Relaxed structures: Fm-3m VH2(110) on P42/mnm GeO2(110)

3 cells of VH2(110) on 2 of GeO2(110), with [1-10] along [001]; the film is strained by −0.8% and −2.8% in the plane and +1.0% along its normal. The learned potential PET-MAD placed the film on the substrate, for up to three pairs of terminations. DFT then relaxed up to 6 Å on each side of the interface, with the rest of the substrate held and the rest of the film rigid, and the same atoms of each slab alone.

The strained slab of Fm-3m VH2(110) alone (42 H and 21 V atoms), relaxed in r2SCAN+rVV10:
63
Lattice="2.8753 0 0 0 12.4438 0 0 0 22.4" pbc="T T F"
H 1.455 5.213 6.525
H 1.455 7.237 6.523
H 1.455 3.129 6.556
H 1.456 9.322 6.56
H 1.473 11.414 6.649
H 1.473 1.038 6.651
V 0.017 4.181 6.925
V 0.017 8.268 6.927
V 0.036 0.004 7.122
V 1.453 6.226 8.124
V 1.458 2.141 8.163
V 1.458 10.312 8.163
H 0.022 1.159 8.349
H 0.02 3.151 8.268
H 0.016 5.206 8.272
H 0.016 7.245 8.274
H 0.02 9.302 8.268
H 0.022 11.294 8.351
V 0.021 0.005 9.708
H 1.456 1.113 9.716
H 1.453 3.085 9.721
V 0.015 4.158 9.743
H 1.453 5.249 9.697
H 1.453 7.205 9.697
V 0.016 8.296 9.742
H 1.453 9.369 9.721
H 1.456 11.341 9.716
H 0.016 1.021 11.234
V 1.453 2.079 11.234
H 0.015 3.136 11.234
H 0.016 5.169 11.234
V 1.453 6.227 11.234
H 0.015 7.284 11.234
H 0.016 9.317 11.234
V 1.453 10.375 11.234
H 0.015 11.432 11.234
V 0.014 0.005 12.701
H 1.453 1.079 12.724
H 1.453 3.075 12.724
V 0.014 4.153 12.701
H 1.453 5.227 12.724
H 1.453 7.223 12.724
V 0.014 8.301 12.701
H 1.453 9.375 12.724
H 1.453 11.371 12.724
H 0.016 1.087 14.136
H 0.015 3.062 14.131
H 0.016 5.235 14.136
H 0.015 7.21 14.131
H 0.016 9.383 14.136
H 0.015 11.358 14.131
V 1.452 2.077 14.267
V 1.452 6.225 14.267
V 1.452 10.373 14.267
V 0.026 4.143 15.409
V 0.026 8.291 15.409
V 0.026 12.439 15.409
H 1.462 1.03 15.8
H 1.465 3.109 15.805
H 1.462 5.178 15.8
H 1.465 7.257 15.805
H 1.462 9.325 15.8
H 1.465 11.405 15.805
